Relaxed surfaces of CdMg4O5 (I4/m)

Miller indices refer to the conventional cell with roughly a = 6.8 Å, c = 4.3 Å. A slab's termination, or an adsorbate's site, needn't be the most stable one. Unless it was free, the lattice is the bulk crystal's, which may come from another functional.

A (001) slab with H added as an adsorbate (4 Cd, 1 H, 16 Mg and 20 O atoms, net moment 1 μB), relaxed in r2SCAN with the first 20 atoms held:
41
Lattice="6.8463 0 0 0 6.8463 0 0 0 20.8898" pbc="T T F"
Cd 0 0 5.773
O 3.423 3.423 5.848
O 2.147 0.746 5.982
Mg 4.114 1.375 6.035
O 6.1 2.147 5.982
Mg 1.375 2.733 6.035
Mg 5.471 4.114 6.035
O 0.746 4.699 5.982
Mg 2.733 5.471 6.035
O 4.699 6.1 5.982
O 0 0 8.077
Mg 2.04 0.687 8.117
O 4.179 1.265 8.129
Mg 6.159 2.04 8.117
O 1.265 2.667 8.129
Cd 3.423 3.423 8.098
O 5.582 4.179 8.129
Mg 0.687 4.806 8.117
O 2.667 5.582 8.129
Mg 4.806 6.159 8.117
Cd 0 0 10.288
O 2.133 0.749 10.263
Mg 4.106 1.418 10.279
O 6.097 2.134 10.264
Mg 1.417 2.741 10.279
O 3.423 3.423 10.315
Mg 5.429 4.106 10.279
O 0.749 4.713 10.263
Mg 2.74 5.429 10.278
O 4.712 6.098 10.263
Mg 2.184 0.779 12.334
Mg 6.068 2.185 12.335
Mg 0.778 4.662 12.334
Mg 4.66 6.069 12.334
O 4.218 1.235 12.366
O 1.234 2.629 12.365
O 5.613 4.22 12.365
O 2.627 5.613 12.365
O 0.001 0.004 12.782
Cd 3.423 3.423 13.164
H -0.001 0.001 13.748

A (001) slab (4 Cd, 16 Mg and 20 O atoms), relaxed in r2SCAN with the first 20 atoms held:
40
Lattice="6.8463 0 0 0 6.8463 0 0 0 20.8898" pbc="T T F"
Cd 0 0 5.773
O 3.423 3.423 5.848
O 2.147 0.746 5.982
Mg 4.114 1.375 6.035
O 6.1 2.147 5.982
Mg 1.375 2.733 6.035
Mg 5.471 4.114 6.035
O 0.746 4.699 5.982
Mg 2.733 5.471 6.035
O 4.699 6.1 5.982
O 0 0 8.077
Mg 2.04 0.687 8.117
O 4.179 1.265 8.129
Mg 6.159 2.04 8.117
O 1.265 2.667 8.129
Cd 3.423 3.423 8.098
O 5.582 4.179 8.129
Mg 0.687 4.806 8.117
O 2.667 5.582 8.129
Mg 4.806 6.159 8.117
Cd 0 0 10.294
O 2.159 0.756 10.261
Mg 4.11 1.384 10.274
O 6.091 2.159 10.261
Mg 1.384 2.736 10.274
O 3.423 3.423 10.313
Mg 5.463 4.11 10.274
O 0.756 4.688 10.261
Mg 2.736 5.463 10.274
O 4.688 6.091 10.261
Mg 2.049 0.691 12.355
O 4.169 1.277 12.408
Mg 6.156 2.049 12.355
O 1.277 2.678 12.408
O 5.57 4.169 12.408
Mg 0.691 4.798 12.355
O 2.678 5.57 12.408
Mg 4.798 6.156 12.355
O 0 0 12.541
Cd 3.423 3.423 12.62
